Relaxed point defects in SmOF (R-3m)

Each is one defect in a periodic cell, named by the atoms that it adds and removes. Nearby atoms may have rearranged, and its site needn't be the most stable one. Unless it was free, the lattice is the bulk crystal's, which may come from another functional.

Br in place of one O atom (BrF22O21Sm22, atomic moments summing to 0.5 μB), loosely relaxed in r2SCAN:
66
Lattice="7.7964 -6.7519 0 -7.7964 -2.2506 6.4669 -1.9491 -7.8772 -6.4669" pbc="T T T"
F 0.191 -8.982 -5.836
Sm 3.572 -13.282 -4.759
Sm 1.93 -10.037 -4.702
Br -1.952 -7.937 -4.506
O 0.087 -11.284 -4.143
O 3.849 -11.17 -4.116
O -5.839 -10.097 -2.357
O 1.908 -10.088 -2.381
O 5.853 -10.14 -2.368
O -1.957 -10.044 -2.38
O -3.883 -6.735 -2.427
O -0.023 -6.749 -2.43
O 0.033 -13.546 -2.314
Sm -3.866 -11.282 -1.789
Sm -0.043 -11.266 -1.813
Sm 3.877 -11.228 -1.774
Sm -5.811 -7.869 -1.8
Sm 1.945 -7.869 -1.756
Sm 0.001 -4.503 -1.818
Sm 5.868 -7.892 -1.716
Sm -1.949 -7.857 -1.637
F -5.779 -12.373 -0.743
F -1.951 -12.306 -0.695
F 1.957 -12.342 -0.742
F -7.741 -8.954 -0.668
F -3.864 -8.993 -0.695
F -0.019 -8.976 -0.689
F 3.828 -9.036 -0.745
F -2 -5.637 -0.711
F 1.929 -5.649 -0.736
F 0.027 -2.343 -0.634
F 5.704 -8.019 0.645
F -5.7 -7.783 0.65
F -0.041 -4.719 0.588
F 3.765 -4.419 0.646
F -1.946 -14.468 0.677
F -3.871 -11.215 0.715
F 0.018 -11.246 0.687
F -1.937 -7.882 0.713
F 1.927 -7.882 0.701
F -3.908 -4.497 0.687
Sm -7.48 -8.793 1.688
Sm -1.942 -12.351 1.765
Sm -3.806 -9.002 1.807
Sm 0.025 -9.049 1.811
Sm 3.872 -8.988 1.769
Sm 1.836 -5.668 1.828
Sm -5.789 -5.547 1.763
Sm -0.042 -2.75 1.786
Sm -1.937 -5.677 1.851
O -7.726 -6.674 2.327
O 3.826 -6.716 2.337
O -1.914 -10.128 2.384
O 1.958 -10.116 2.379
O -5.764 -10.045 2.367
O -0.028 -6.874 2.387
O -3.898 -6.759 2.374
O -2.093 -3.449 2.363
O -3.861 -9.016 4.136
O -5.845 -5.606 4.106
O 0.016 -9.027 4.185
O -1.983 -5.694 4.167
Sm -3.928 -6.758 4.69
Sm -0.001 -6.723 4.716
Sm -5.819 -3.367 4.736
F -1.98 -7.884 5.831

Br in place of one O atom (BrF22O21Sm22, charge +1), loosely relaxed in HSE06:
66
Lattice="7.7964 -6.7519 0 -7.7964 -2.2506 6.4669 -1.9491 -7.8772 -6.4669" pbc="T T T"
F 0.142 -9.063 -5.813
Sm 3.562 -13.268 -4.741
Sm 1.897 -10.05 -4.678
Br -1.949 -7.873 -4.491
O -0.027 -11.348 -4.097
O 3.825 -11.171 -4.102
O -5.824 -10.101 -2.375
O -1.957 -10.096 -2.428
O 1.888 -10.093 -2.395
O 5.851 -10.147 -2.376
O -3.898 -6.738 -2.428
O -0.018 -6.745 -2.432
O -0.016 -13.529 -2.341
Sm -3.894 -11.26 -1.768
Sm -0.015 -11.251 -1.785
Sm 3.879 -11.23 -1.79
Sm -5.831 -7.86 -1.809
Sm 1.948 -7.868 -1.771
Sm 0.007 -4.505 -1.817
Sm 5.855 -7.897 -1.733
Sm -1.95 -7.872 -1.631
F -5.778 -12.376 -0.752
F 3.828 -9.046 -0.758
F -1.95 -12.283 -0.744
F 1.951 -12.34 -0.747
F -7.726 -8.969 -0.656
F -3.861 -8.997 -0.715
F -0.028 -8.97 -0.697
F -1.985 -5.653 -0.717
F 1.929 -5.654 -0.736
F 0.016 -2.336 -0.663
F -1.946 -14.429 0.676
F -3.882 -11.22 0.739
F 0.016 -11.229 0.724
F 5.718 -8.041 0.665
F -1.942 -7.893 0.731
F 1.944 -7.901 0.726
F -5.698 -7.784 0.666
F -0.033 -4.677 0.685
F -3.891 -4.499 0.725
F 3.754 -4.416 0.682
Sm -7.455 -8.776 1.712
Sm -0.032 -2.646 1.731
Sm -1.945 -12.346 1.783
Sm -3.812 -9.014 1.834
Sm 0.026 -9.025 1.847
Sm 3.905 -9.015 1.79
Sm -1.983 -5.709 1.839
Sm 1.884 -5.714 1.817
Sm -5.797 -5.54 1.795
O 3.839 -6.726 2.349
O -5.77 -10.06 2.37
O -1.911 -10.121 2.404
O 1.965 -10.108 2.397
O -3.899 -6.763 2.397
O -0.022 -6.801 2.411
O -7.716 -6.677 2.353
O -1.969 -3.493 2.391
O -3.868 -9.012 4.131
O -1.937 -5.666 4.134
O -5.833 -5.608 4.11
O 0.018 -9.021 4.178
Sm -3.911 -6.751 4.683
Sm -0.002 -6.761 4.74
Sm -5.816 -3.374 4.722
F -1.989 -7.877 5.833

Br in place of one O atom (BrF22O21Sm22, atomic moments summing to 0.5 μB), loosely relaxed in HSE06:
66
Lattice="7.7964 -6.7519 0 -7.7964 -2.2506 6.4669 -1.9491 -7.8772 -6.4669" pbc="T T T"
F 0.224 -8.971 -5.848
Sm 3.569 -13.279 -4.748
Sm 1.92 -10.035 -4.688
Br -1.953 -7.944 -4.519
O 0.072 -11.285 -4.137
O 3.839 -11.173 -4.111
O -5.84 -10.094 -2.369
O 1.899 -10.083 -2.394
O 5.856 -10.14 -2.375
O -1.96 -10.047 -2.388
O -3.888 -6.737 -2.438
O -0.027 -6.747 -2.442
O 0.029 -13.544 -2.322
Sm -3.864 -11.288 -1.804
Sm -0.048 -11.269 -1.827
Sm 3.872 -11.229 -1.793
Sm -5.818 -7.868 -1.815
Sm 1.946 -7.87 -1.773
Sm 0.006 -4.502 -1.83
Sm 5.868 -7.891 -1.726
Sm -1.953 -7.863 -1.639
F -5.77 -12.379 -0.765
F 1.955 -12.341 -0.758
F 3.818 -9.046 -0.768
F 1.931 -5.653 -0.758
F -1.952 -12.298 -0.707
F -3.868 -8.991 -0.709
F -0.02 -8.966 -0.699
F -7.737 -8.942 -0.67
F -2.001 -5.642 -0.731
F 0.031 -2.348 -0.637
F 5.675 -8.021 0.639
F -0.04 -4.715 0.601
F -1.947 -14.45 0.684
F -3.87 -11.211 0.733
F 0.017 -11.243 0.707
F -1.943 -7.886 0.721
F 1.932 -7.881 0.715
F -5.71 -7.788 0.669
F -3.915 -4.501 0.697
F 3.778 -4.424 0.658
Sm -7.475 -8.796 1.7
Sm -1.941 -12.351 1.78
Sm -3.805 -9.002 1.829
Sm 0.026 -9.047 1.835
Sm 3.876 -8.99 1.783
Sm -5.786 -5.546 1.784
Sm -0.047 -2.756 1.799
Sm -1.934 -5.681 1.87
Sm 1.835 -5.67 1.851
O -7.718 -6.684 2.337
O 3.831 -6.707 2.347
O -1.912 -10.125 2.398
O 1.959 -10.116 2.388
O -5.764 -10.039 2.374
O -0.024 -6.877 2.401
O -3.894 -6.759 2.388
O -2.086 -3.457 2.368
O -3.857 -9.015 4.129
O -5.839 -5.605 4.1
O 0.02 -9.03 4.184
O -1.979 -5.699 4.157
Sm -3.923 -6.759 4.68
Sm 0.001 -6.717 4.707
Sm -5.814 -3.366 4.723
F -1.978 -7.882 5.827

Br in place of one O atom (BrF22O21Sm22, charge -1), loosely relaxed in HSE06:
66
Lattice="7.7964 -6.7519 0 -7.7964 -2.2506 6.4669 -1.9491 -7.8772 -6.4669" pbc="T T T"
F 0.25 -8.927 -5.855
Sm 3.568 -13.295 -4.758
Sm 1.937 -10.021 -4.697
Br -1.963 -7.963 -4.522
O 0.114 -11.249 -4.166
O 3.848 -11.177 -4.119
O -5.845 -10.09 -2.373
O 1.907 -10.075 -2.403
O 5.855 -10.129 -2.373
O -1.959 -9.992 -2.363
O -3.878 -6.727 -2.441
O -0.032 -6.738 -2.446
O 0.085 -13.558 -2.291
Sm -0.095 -11.292 -1.863
Sm -3.819 -11.314 -1.843
Sm 3.862 -11.223 -1.794
Sm -5.8 -7.876 -1.813
Sm 1.94 -7.871 -1.775
Sm 0.002 -4.491 -1.831
Sm 5.878 -7.872 -1.726
Sm -1.952 -7.845 -1.632
F -5.773 -12.372 -0.761
F 1.969 -12.335 -0.752
F 3.816 -9.043 -0.774
F 1.921 -5.651 -0.769
F -1.956 -12.298 -0.658
F -3.868 -8.975 -0.692
F -0.012 -8.952 -0.693
F -7.734 -8.935 -0.672
F -2.003 -5.619 -0.734
F 0.017 -2.345 -0.624
F 5.624 -7.943 0.622
F -0.038 -4.724 0.577
F 3.786 -4.426 0.648
F -1.92 -14.455 0.694
F -3.863 -11.2 0.737
F 0.017 -11.249 0.702
F -1.944 -7.873 0.722
F 1.931 -7.871 0.706
F -5.718 -7.78 0.672
F -3.927 -4.491 0.686
Sm -7.487 -8.788 1.694
Sm -1.942 -12.348 1.788
Sm 0.029 -9.059 1.832
Sm -3.806 -8.986 1.826
Sm 3.862 -8.966 1.782
Sm -5.778 -5.543 1.78
Sm -0.041 -2.794 1.836
Sm -1.887 -5.65 1.901
Sm 1.796 -5.638 1.886
O -7.72 -6.675 2.338
O -2.126 -3.42 2.337
O -1.918 -10.12 2.394
O 1.961 -10.116 2.385
O -5.766 -10.021 2.375
O -0.023 -6.923 2.386
O -3.902 -6.754 2.388
O 3.829 -6.693 2.356
O -3.855 -9.015 4.131
O -5.852 -5.591 4.103
O 0.022 -9.035 4.182
O -2.03 -5.718 4.182
Sm -3.942 -6.758 4.679
Sm 0.004 -6.64 4.672
Sm -5.811 -3.345 4.723
F -1.968 -7.865 5.82

Br in place of one O atom (BrF22O21Sm22, charge -2, atomic moments summing to 0.5 μB), loosely relaxed in HSE06:
66
Lattice="7.7964 -6.7519 0 -7.7964 -2.2506 6.4669 -1.9491 -7.8772 -6.4669" pbc="T T T"
F 0.266 -8.947 -5.878
Sm 3.581 -13.312 -4.774
Sm 1.939 -10.053 -4.711
Br -1.896 -7.928 -4.545
O 0.103 -11.254 -4.177
O 3.84 -11.197 -4.112
O 2.058 -7.878 -4.113
O -3.879 -6.741 -2.451
O -5.85 -10.09 -2.384
O 1.903 -10.086 -2.397
O 5.846 -10.136 -2.367
O -1.964 -9.992 -2.381
O -0.083 -6.773 -2.408
O 0.082 -13.554 -2.302
Sm -3.82 -11.326 -1.85
Sm -0.087 -11.285 -1.866
Sm 0.056 -4.516 -1.873
Sm 3.857 -11.222 -1.792
Sm -5.807 -7.877 -1.827
Sm 1.944 -7.83 -1.808
Sm 5.889 -7.887 -1.73
Sm -1.966 -7.854 -1.631
F -5.761 -12.382 -0.772
F 1.962 -12.342 -0.766
F 3.82 -9.038 -0.769
F -1.949 -12.283 -0.677
F -3.877 -8.998 -0.707
F -0.016 -8.962 -0.7
F 1.927 -5.652 -0.705
F -2.022 -5.627 -0.719
F -7.722 -8.907 -0.649
F 0.014 -2.337 -0.625
F 5.64 -7.937 0.642
F -5.674 -7.765 0.614
F -0.036 -4.703 0.56
F 3.799 -4.441 0.637
F -2.011 -14.431 0.654
F -3.863 -11.208 0.711
F 0.014 -11.233 0.677
F -1.948 -7.89 0.714
F 1.927 -7.883 0.7
F -3.951 -4.483 0.678
Sm -1.97 -12.338 1.781
Sm 0.024 -9.069 1.82
Sm 3.844 -8.979 1.771
Sm -7.39 -8.746 1.765
Sm -5.782 -5.593 1.809
Sm -0.05 -2.779 1.828
Sm -3.848 -8.958 1.855
Sm -1.867 -5.643 1.886
Sm 1.791 -5.635 1.875
O 3.825 -6.7 2.34
O -7.809 -6.613 2.298
O -2.133 -3.415 2.326
O -1.924 -10.113 2.396
O 1.952 -10.122 2.379
O -0.018 -6.926 2.373
O -3.83 -6.709 2.36
O -3.818 -9.036 4.147
O -5.845 -5.527 4.126
O 0.024 -9.024 4.179
O -2.028 -5.726 4.181
Sm -3.977 -6.778 4.645
Sm -0.003 -6.639 4.673
Sm -5.812 -3.326 4.729
F -1.973 -7.883 5.807

Br in place of one O atom (BrF22O21Sm22, charge -3), loosely relaxed in HSE06:
66
Lattice="7.7964 -6.7519 0 -7.7964 -2.2506 6.4669 -1.9491 -7.8772 -6.4669" pbc="T T T"
F 0.126 -9.137 -5.813
Sm 3.45 -13.205 -4.638
Sm 1.87 -10.196 -4.611
Br -1.951 -7.74 -4.583
O -0.148 -11.29 -4.116
O 3.916 -11.084 -4.128
O 2.053 -7.98 -4.138
O -1.989 -10.054 -2.465
O 5.855 -10.151 -2.366
O -5.821 -10.108 -2.378
O -3.791 -6.797 -2.368
O -0.105 -6.822 -2.381
O -0.126 -13.589 -2.28
O 1.873 -9.995 -2.325
Sm 1.958 -14.497 -1.88
Sm 0.097 -4.561 -1.879
Sm -3.898 -11.25 -1.759
Sm 0.081 -11.306 -1.834
Sm 3.779 -11.266 -1.842
Sm 1.955 -7.759 -1.822
Sm 5.879 -7.954 -1.738
Sm -1.952 -7.907 -1.631
F -1.934 -12.202 -0.783
F -5.75 -12.36 -0.748
F 3.83 -9.058 -0.743
F -3.87 -9.02 -0.714
F -0.043 -9.002 -0.663
F -1.956 -5.649 -0.68
F 0.034 -2.33 -0.685
F 1.929 -12.347 -0.649
F -7.703 -8.965 -0.609
F 1.916 -5.654 -0.633
F -2.029 -14.325 0.579
F 5.764 -8.159 0.646
F -5.649 -7.774 0.583
F 3.715 -4.416 0.583
F -3.848 -11.19 0.689
F 0.028 -11.21 0.714
F -1.942 -7.906 0.722
F 1.926 -7.918 0.712
F -0.008 -4.62 0.69
F -3.909 -4.525 0.711
Sm -0.086 -2.568 1.716
Sm -1.951 -12.298 1.774
Sm 3.873 -9.075 1.773
Sm 0.038 -9.031 1.83
Sm -7.311 -8.747 1.825
Sm -1.911 -5.693 1.812
Sm -3.905 -8.974 1.882
Sm -5.791 -5.672 1.879
Sm 1.977 -5.645 1.887
O 3.841 -6.887 2.275
O -3.769 -6.708 2.342
O -7.831 -6.615 2.301
O -1.901 -10.085 2.407
O 1.949 -10.126 2.407
O -0.005 -6.811 2.393
O -1.985 -3.498 2.392
O -1.932 -5.663 4.138
O -3.773 -9.071 4.177
O 0.023 -9.015 4.193
O -5.813 -5.494 4.179
Sm -4 -6.821 4.613
Sm -0.059 -6.781 4.756
Sm -5.787 -3.324 4.75
F -2.034 -7.907 5.867

Ta in place of one Sm atom (F22O22Sm21Ta, charge +2), loosely relaxed in r2SCAN:
66
Lattice="7.7964 -6.7519 0 -7.7964 -2.2506 6.4669 -1.9491 -7.8772 -6.4669" pbc="T T T"
F -0.032 -9.007 -5.741
Sm 3.872 -13.489 -4.768
Sm -1.944 -10.14 -4.742
Sm 1.928 -10.14 -4.659
O 3.89 -11.343 -4.054
O 1.882 -7.84 -4.056
O 2.02 -14.571 -4.039
O -0.057 -11.221 -4.017
O -1.965 -7.859 -4.035
O -5.885 -10.142 -2.386
O 2 -10.137 -2.368
O 5.849 -10.062 -2.413
O -0.008 -13.531 -2.347
O -1.942 -9.769 -2.236
O -3.595 -6.927 -2.212
O -0.303 -6.944 -2.23
Ta -1.953 -7.877 -2.024
Sm 5.848 -7.839 -1.815
Sm -3.967 -11.263 -1.722
Sm 0.075 -11.267 -1.724
Sm 3.956 -11.212 -1.744
Sm -5.862 -7.93 -1.739
Sm 1.976 -7.921 -1.724
Sm -0.024 -4.459 -1.746
F 2.031 -12.409 -0.798
F -1.96 -12.262 -0.791
F 1.849 -5.67 -0.794
F -5.855 -12.356 -0.7
F -7.775 -9.014 -0.684
F 3.903 -9.017 -0.713
F -0.01 -2.274 -0.7
F -4.096 -9.135 -0.632
F 0.216 -9.141 -0.625
F -1.928 -5.381 -0.645
F -1.942 -7.869 0.043
F -1.944 -14.607 0.672
F 0.021 -11.391 0.733
F 5.871 -7.871 0.702
F -5.902 -7.842 0.728
F 0.064 -4.459 0.75
F 3.831 -4.499 0.706
F -3.925 -11.339 0.791
F 2.038 -7.814 0.757
F -3.92 -4.467 0.763
Sm -7.793 -8.989 1.71
Sm 0.028 -9.01 1.746
Sm -1.948 -12.382 1.772
Sm -3.941 -9.025 1.763
Sm 3.911 -8.987 1.79
Sm -5.834 -5.641 1.794
Sm -1.949 -5.581 1.768
Sm 1.938 -5.621 1.811
O -1.946 -10.064 2.281
O 1.933 -10.12 2.342
O -3.847 -6.792 2.31
O -0.05 -6.768 2.307
O -7.801 -6.84 2.437
O -1.881 -3.346 2.425
O -3.91 -9.019 4.114
O -0.001 -8.986 4.115
O -5.844 -5.626 4.093
O -1.978 -5.619 4.118
Sm -3.913 -6.763 4.669
Sm -0.029 -6.74 4.662
Sm -5.865 -3.38 4.675
F -1.974 -7.86 5.788

Ta in place of one Sm atom (F22O22Sm21Ta), loosely relaxed in r2SCAN:
66
Lattice="7.7964 -6.7519 0 -7.7964 -2.2506 6.4669 -1.9491 -7.8772 -6.4669" pbc="T T T"
F -0.025 -9.001 -5.773
Sm -1.915 -10.21 -4.754
Sm 3.837 -13.467 -4.672
Sm 1.942 -10.107 -4.662
O 0.009 -11.311 -4.103
O 3.907 -11.222 -4.137
O -1.941 -7.876 -4.019
O 0.022 -13.526 -2.357
O 5.869 -10.105 -2.391
O -4.05 -6.672 -2.442
O -1.965 -10.06 -2.299
O 2.006 -10.146 -2.33
O -0.068 -6.78 -2.305
Ta -1.375 -8.212 -2.243
Sm 0.073 -11.301 -1.787
Sm 3.947 -11.313 -1.769
Sm -5.788 -7.888 -1.786
Sm 2.021 -7.905 -1.802
Sm 5.845 -7.866 -1.779
Sm -0.029 -4.477 -1.761
Sm -3.942 -11.257 -1.747
F -5.855 -12.364 -0.69
F -1.925 -12.364 -0.739
F 1.93 -12.368 -0.679
F -7.784 -9.019 -0.693
F -0.092 -8.96 -0.743
F 3.933 -8.972 -0.702
F 1.932 -5.664 -0.744
F -0.002 -2.272 -0.696
F -4.074 -9.11 -0.636
F -1.928 -5.413 -0.614
F -1.939 -14.678 0.724
F -3.875 -11.294 0.717
F 0.002 -11.229 0.692
F 1.912 -7.925 0.659
F 5.925 -7.857 0.734
F -5.87 -7.835 0.712
F -3.932 -4.49 0.734
F 0.067 -4.498 0.718
F 3.891 -4.502 0.713
F -1.929 -7.862 0.789
Sm -7.71 -8.987 1.693
Sm -3.841 -8.972 1.719
Sm -1.946 -12.379 1.766
Sm -0.019 -8.989 1.79
Sm 3.913 -9.028 1.761
Sm -1.954 -5.654 1.755
Sm 1.953 -5.673 1.768
Sm -5.852 -5.616 1.785
O -5.802 -10.087 2.332
O 3.879 -6.8 2.309
O -1.939 -10.135 2.36
O 1.936 -10.121 2.358
O -7.788 -6.794 2.376
O -3.913 -6.735 2.368
O 0.009 -6.745 2.381
O -1.897 -3.375 2.367
O -3.882 -9.001 4.098
O -0.001 -8.995 4.116
O -5.861 -5.617 4.123
O -1.963 -5.627 4.125
O -3.906 -2.287 4.071
Sm -3.906 -6.754 4.69
Sm -0.007 -6.737 4.699
Sm -5.845 -3.372 4.67
F -1.961 -7.871 5.753

Ta in place of one Sm atom (F22O22Sm21Ta, charge -2, atomic moments summing to 1.5 μB), loosely relaxed in r2SCAN:
66
Lattice="7.7964 -6.7519 0 -7.7964 -2.2506 6.4669 -1.9491 -7.8772 -6.4669" pbc="T T T"
F 0.018 -9.025 -5.83
Sm 3.838 -13.467 -4.67
Sm -1.886 -10.15 -4.701
Sm 1.91 -10.087 -4.638
O -2.047 -7.816 -4.183
O 0.046 -11.359 -4.134
O 3.91 -11.216 -4.133
O 0.018 -13.526 -2.353
O 5.864 -10.101 -2.383
Ta -1.219 -8.302 -2.426
O -4.088 -6.661 -2.429
O -1.999 -10.166 -2.278
O 2.056 -10.176 -2.311
O 0.002 -6.691 -2.271
Sm 3.956 -11.319 -1.768
Sm -3.924 -11.243 -1.755
Sm 0.059 -11.236 -1.807
Sm -5.804 -7.884 -1.775
Sm 1.956 -7.926 -1.822
Sm 5.839 -7.871 -1.772
Sm -0.024 -4.491 -1.754
F -5.847 -12.375 -0.698
F -1.92 -12.388 -0.721
F 1.915 -12.37 -0.656
F -7.793 -9.025 -0.69
F 3.92 -8.985 -0.705
F 1.972 -5.645 -0.714
F -0.001 -2.251 -0.695
F -4.092 -9.106 -0.63
F -0.062 -8.984 -0.631
F -1.932 -5.395 -0.591
F -1.946 -14.625 0.694
F -3.86 -11.296 0.702
F -0.009 -11.241 0.709
F 1.927 -7.918 0.671
F 5.854 -7.885 0.695
F -5.867 -7.835 0.727
F -3.95 -4.496 0.733
F 0.069 -4.5 0.732
F 3.898 -4.497 0.691
F -1.937 -7.839 0.862
Sm -3.837 -8.965 1.721
Sm -1.95 -12.382 1.765
Sm -7.749 -9.046 1.759
Sm -0.03 -8.984 1.776
Sm 3.905 -9.026 1.757
Sm 1.958 -5.674 1.768
Sm -5.873 -5.625 1.782
Sm -1.948 -5.638 1.762
O -5.736 -10.091 2.303
O 3.875 -6.806 2.319
O -1.939 -10.138 2.364
O 1.924 -10.126 2.354
O -7.804 -6.765 2.372
O -3.921 -6.719 2.373
O 0.014 -6.741 2.384
O -1.938 -3.375 2.354
O -3.879 -8.994 4.099
O -0.004 -8.995 4.122
O -5.855 -5.616 4.127
O -1.949 -5.634 4.126
O -3.922 -2.28 4.072
Sm -3.903 -6.754 4.694
Sm 0.009 -6.736 4.708
Sm -5.849 -3.372 4.673
F -1.956 -7.873 5.75

Ta in place of one Sm atom (F22O22Sm21Ta, charge -1, atomic moments summing to 0.8 μB), relaxed in r2SCAN:
66
Lattice="7.7964 -6.7519 0 -7.7964 -2.2506 6.4669 -1.9491 -7.8772 -6.4669" pbc="T T T"
F 0.006 -9.017 -5.824
Sm -1.891 -10.165 -4.754
Sm 3.85 -13.473 -4.666
Sm 1.935 -10.103 -4.655
O 0.026 -11.327 -4.124
O 3.915 -11.22 -4.141
O -2.007 -7.831 -4.118
O 0.025 -13.516 -2.354
O 5.879 -10.11 -2.388
O -4.084 -6.657 -2.434
O 2.047 -10.17 -2.326
O -1.956 -10.098 -2.334
Ta -1.285 -8.267 -2.298
O -0.032 -6.769 -2.335
Sm 0.08 -11.253 -1.798
Sm 3.962 -11.32 -1.769
Sm -3.927 -11.245 -1.758
Sm -5.796 -7.882 -1.785
Sm 1.984 -7.934 -1.812
Sm 5.841 -7.868 -1.78
Sm -0.025 -4.495 -1.764
F -5.842 -12.367 -0.706
F -1.922 -12.353 -0.744
F 1.928 -12.361 -0.659
F -7.786 -9.024 -0.704
F 3.93 -8.986 -0.708
F 1.938 -5.666 -0.74
F 0.001 -2.268 -0.71
F -4.067 -9.107 -0.642
F -0.069 -8.991 -0.605
F -1.917 -5.428 -0.611
F -1.933 -14.64 0.691
F -3.865 -11.294 0.706
F -0.003 -11.259 0.715
F 1.936 -7.917 0.67
F 5.891 -7.877 0.7
F -5.868 -7.843 0.709
F -3.922 -4.497 0.735
F 0.069 -4.494 0.717
F 3.886 -4.496 0.694
F -1.936 -7.847 0.885
Sm -7.736 -9.028 1.697
Sm -3.841 -8.975 1.722
Sm -1.943 -12.386 1.763
Sm -0.022 -8.987 1.792
Sm 3.915 -9.026 1.754
Sm 1.962 -5.668 1.769
Sm -5.86 -5.629 1.782
Sm -1.946 -5.644 1.761
O -5.778 -10.092 2.312
O 3.882 -6.805 2.312
O -1.938 -10.145 2.364
O 1.938 -10.129 2.35
O -7.79 -6.803 2.374
O -3.921 -6.728 2.374
O 0.023 -6.737 2.383
O -1.898 -3.363 2.361
O -3.887 -9.004 4.097
O -0.002 -8.992 4.129
O -5.862 -5.624 4.126
O -1.956 -5.625 4.121
O -3.906 -2.287 4.067
Sm -3.904 -6.759 4.69
Sm 0.003 -6.728 4.699
Sm -5.844 -3.376 4.657
F -1.961 -7.869 5.747

Ta in place of one Sm atom (F22O22Sm21Ta, charge +1, atomic moments summing to 0.8 μB), loosely relaxed in r2SCAN:
66
Lattice="7.7964 -6.7519 0 -7.7964 -2.2506 6.4669 -1.9491 -7.8772 -6.4669" pbc="T T T"
F -0.016 -9.011 -5.747
Sm 3.888 -13.507 -4.716
Sm -1.95 -10.105 -4.697
Sm 1.938 -10.131 -4.674
O 1.989 -14.582 -4.054
O 3.889 -11.331 -4.055
O -1.962 -7.856 -4.088
O 1.918 -7.846 -4.074
O -0.052 -11.225 -4.042
O -5.888 -10.135 -2.391
O 1.988 -10.14 -2.382
O 5.845 -10.082 -2.381
O -0.02 -13.508 -2.344
O -1.949 -9.737 -2.291
O -0.158 -6.962 -2.22
O -3.74 -6.949 -2.204
Ta -1.951 -7.727 -1.982
Sm 3.928 -11.246 -1.753
Sm 5.849 -7.846 -1.791
Sm -3.921 -11.208 -1.741
Sm 0.018 -11.211 -1.738
Sm -5.873 -7.915 -1.731
Sm 1.974 -7.918 -1.73
Sm -0.013 -4.484 -1.741
F 1.986 -12.375 -0.766
F -1.966 -12.262 -0.785
F -1.938 -5.559 -0.764
F 1.885 -5.646 -0.756
F -5.832 -12.345 -0.712
F -7.792 -9.014 -0.671
F 3.897 -9.037 -0.71
F -0.001 -2.277 -0.706
F -4.15 -9.158 -0.59
F 0.253 -9.159 -0.588
F -1.946 -7.862 0.187
F -1.94 -14.582 0.686
F -0.004 -11.382 0.748
F 5.854 -7.874 0.701
F -5.911 -7.827 0.74
F -3.883 -4.49 0.739
F 0.007 -4.485 0.731
F 3.844 -4.487 0.713
F -3.903 -11.343 0.794
F 2.032 -7.813 0.756
Sm 0.011 -9.007 1.741
Sm -1.951 -12.384 1.787
Sm -7.802 -9.002 1.761
Sm -3.921 -9.016 1.755
Sm 3.904 -8.985 1.785
Sm -5.846 -5.638 1.788
Sm -1.945 -5.603 1.765
Sm 1.94 -5.615 1.807
O -1.946 -10.077 2.316
O 1.932 -10.123 2.338
O -3.858 -6.78 2.329
O -0.039 -6.77 2.326
O -7.797 -6.818 2.442
O -1.901 -3.353 2.41
O -3.897 -9.008 4.126
O 0 -8.987 4.121
O -5.839 -5.627 4.099
O -1.965 -5.613 4.104
Sm -3.899 -6.754 4.684
Sm -0.021 -6.734 4.678
Sm -5.86 -3.38 4.683
F -1.96 -7.853 5.801

Ta in place of one Sm atom (F22O22Sm21Ta, charge +2), relaxed in HSE06:
66
Lattice="7.7964 -6.7519 0 -7.7964 -2.2506 6.4669 -1.9491 -7.8772 -6.4669" pbc="T T T"
F -0.037 -9.005 -5.724
Sm 3.862 -13.487 -4.761
Sm -1.944 -10.15 -4.73
Sm 1.928 -10.139 -4.643
O 2.024 -14.57 -4.026
O 3.892 -11.351 -4.042
O -0.058 -11.221 -4.003
O -1.965 -7.858 -4.04
O 1.879 -7.837 -4.046
O -0.013 -13.537 -2.356
O 2.005 -10.139 -2.381
O 5.851 -10.05 -2.423
O -1.942 -9.764 -2.253
O -3.591 -6.93 -2.232
O -0.307 -6.944 -2.249
Ta -1.951 -7.876 -2.04
Sm 3.963 -11.204 -1.754
Sm 5.85 -7.829 -1.835
Sm -0.027 -4.451 -1.753
Sm -3.978 -11.267 -1.728
Sm 0.085 -11.269 -1.729
Sm -5.868 -7.94 -1.747
Sm 1.981 -7.927 -1.737
F 2.038 -12.413 -0.824
F -1.962 -12.254 -0.806
F 1.843 -5.674 -0.813
F -5.86 -12.36 -0.714
F -7.774 -9.015 -0.687
F 3.902 -9.017 -0.729
F -1.927 -5.364 -0.654
F -0.007 -2.272 -0.706
F -4.109 -9.144 -0.639
F 0.231 -9.146 -0.631
F -1.942 -7.868 0.041
F -1.946 -14.609 0.684
F 0.025 -11.398 0.748
F 5.871 -7.873 0.715
F -5.902 -7.836 0.744
F 3.827 -4.497 0.72
F -3.928 -11.345 0.813
F 2.046 -7.812 0.773
F -3.92 -4.463 0.782
F 0.066 -4.459 0.77
Sm -7.784 -8.983 1.721
Sm -1.947 -12.378 1.785
Sm -3.944 -9.026 1.775
Sm 0.036 -9.012 1.754
Sm 3.906 -8.989 1.805
Sm -5.834 -5.64 1.809
Sm -1.95 -5.576 1.782
Sm 1.937 -5.625 1.828
O -1.943 -10.055 2.286
O -3.842 -6.792 2.319
O -0.056 -6.771 2.318
O 1.931 -10.122 2.355
O -7.804 -6.844 2.449
O -1.88 -3.343 2.44
O -3.907 -9.02 4.101
O 0 -8.985 4.101
O -5.842 -5.627 4.081
O -1.979 -5.621 4.107
O -3.943 -2.269 4.071
Sm -0.033 -6.743 4.648
Sm -3.91 -6.767 4.65
Sm -5.869 -3.381 4.658
F -1.975 -7.86 5.781
